Relaxed surfaces of Ta4BeB3 (Pmm2)

Miller indices refer to the conventional cell with roughly a = 3.2 Å, b = 3.3 Å, c = 8.8 Å. A slab's termination, or an adsorbate's site, needn't be the most stable one. Unless it was free, the lattice is the bulk crystal's, which may come from another functional.

A (111) slab (12 B, 4 Be and 16 Ta atoms), relaxed in RPBE with the first 16 atoms held:
32
Lattice="4.6317 0 0 2.2501 9.1637 0 0 0 22.4712" pbc="T T F"
Be 4.651 6.022 6.107
B 1.206 1.499 6.309
Ta 2.325 6.833 6.417
Ta 3.495 2.128 6.472
B 0.084 0.136 6.917
Ta 1.201 3.909 6.905
Ta 4.645 8.591 6.922
B 3.497 4.641 6.964
B 3.572 0.871 8.442
Be 2.382 5.444 8.44
Ta 1.257 1.589 8.63
Ta 4.697 6.202 8.638
Ta 3.572 3.358 9.091
Ta 2.382 7.996 9.106
B 1.257 4.07 9.277
B 4.697 8.706 9.292
B 1.31 0.285 10.675
Be 4.757 4.87 10.701
Ta 3.629 1.012 10.877
Ta 2.447 5.627 10.931
Ta 1.306 2.784 11.336
Ta 4.755 7.421 11.308
B 2.457 8.116 11.476
B 3.618 3.503 11.562
Ta 1.342 0.416 13.028
Be 2.469 4.273 13.109
Ta 4.807 5.047 13.143
B 5.887 8.919 13.12
Ta 3.678 2.184 13.533
Ta 2.498 6.928 13.501
B 1.288 2.778 13.684
B 4.808 7.544 13.655

A (111) slab (12 B, 4 Be and 16 Ta atoms), relaxed in RPBE with the first 16 atoms held:
32
Lattice="4.6317 0 0 2.2501 9.1637 0 0 0 22.4712" pbc="T T F"
B 1.305 2.776 6.299
B 4.823 7.531 6.296
Ta 3.692 2.185 6.451
Ta 2.512 6.903 6.459
Ta 4.821 5.035 6.842
Ta 1.361 0.414 6.932
Be 2.486 4.271 6.896
B 5.912 8.903 6.869
B 2.447 8.121 8.44
B 3.638 3.485 8.454
Ta 1.322 2.773 8.64
Ta 4.763 7.411 8.625
Ta 3.638 1.004 9.102
Ta 2.447 5.617 9.094
B 1.322 0.286 9.289
Be 4.763 4.859 9.292
B 1.264 4.071 10.709
B 4.711 8.704 10.681
Ta 3.579 3.339 10.891
Ta 2.39 7.986 10.894
Ta 1.264 1.582 11.296
Ta 4.723 6.191 11.371
B 3.568 0.871 11.481
Be 2.412 5.438 11.56
B 3.516 4.629 13.022
Ta 4.666 8.594 13.046
B 0.112 0.125 13.079
Ta 1.217 3.895 13.072
Ta 3.512 2.109 13.483
B 1.219 1.489 13.637
Ta 2.343 6.832 13.569
Be 4.669 6.012 13.889

A (111) slab with O added as an adsorbate (24 B, 8 Be, 1 O and 32 Ta atoms), relaxed in RPBE with the first 32 atoms held:
65
Lattice="9.2634 0 0 2.2501 9.1637 0 0 0 22.4712" pbc="T T F"
B 1.305 2.776 6.299
B 5.937 2.776 6.299
B 4.823 7.531 6.296
B 9.454 7.531 6.296
Ta 3.692 2.185 6.451
Ta 8.324 2.185 6.451
Ta 2.512 6.903 6.459
Ta 7.144 6.903 6.459
Ta 4.821 5.035 6.842
Ta 9.453 5.035 6.842
Ta 1.361 0.414 6.932
Ta 5.993 0.414 6.932
Be 2.486 4.271 6.896
Be 7.118 4.271 6.896
B 5.912 8.903 6.869
B 10.543 8.903 6.869
B 2.447 8.121 8.44
B 7.079 8.121 8.44
B 3.638 3.485 8.454
B 8.27 3.485 8.454
Ta 1.322 2.773 8.64
Ta 5.954 2.773 8.64
Ta 4.763 7.411 8.625
Ta 9.395 7.411 8.625
Ta 3.638 1.004 9.102
Ta 8.27 1.004 9.102
Ta 2.447 5.617 9.094
Ta 7.079 5.617 9.094
B 1.322 0.286 9.289
B 5.954 0.286 9.289
Be 4.763 4.859 9.292
Be 9.395 4.859 9.292
B 1.261 4.068 10.731
B 5.9 4.066 10.703
B 4.712 8.705 10.682
B 9.344 8.708 10.681
Ta 3.574 3.338 10.884
Ta 8.221 3.34 10.894
Ta 2.391 7.993 10.885
Ta 7.023 7.992 10.893
Ta 1.263 1.568 11.297
Ta 5.896 1.585 11.292
Ta 4.716 6.2 11.362
Ta 9.364 6.189 11.398
B 3.571 0.875 11.484
B 8.196 0.879 11.469
Be 7.043 5.436 11.548
Be 2.412 5.435 11.566
B 3.587 4.614 12.943
B 8.12 4.639 13.006
Ta 9.293 8.617 13.046
B 0.118 0.102 13.121
B 4.731 0.145 13.057
Ta 5.848 3.905 13.075
Ta 4.666 8.604 13.051
Ta 1.238 3.944 13.175
Ta 3.51 2.118 13.475
Ta 8.151 2.114 13.464
Ta 6.95 6.842 13.533
B 1.212 1.511 13.636
B 5.859 1.494 13.635
Ta 2.286 6.793 13.577
Be 4.655 6.028 13.864
Be 9.213 6.002 14.066
O 10.536 5.415 14.691
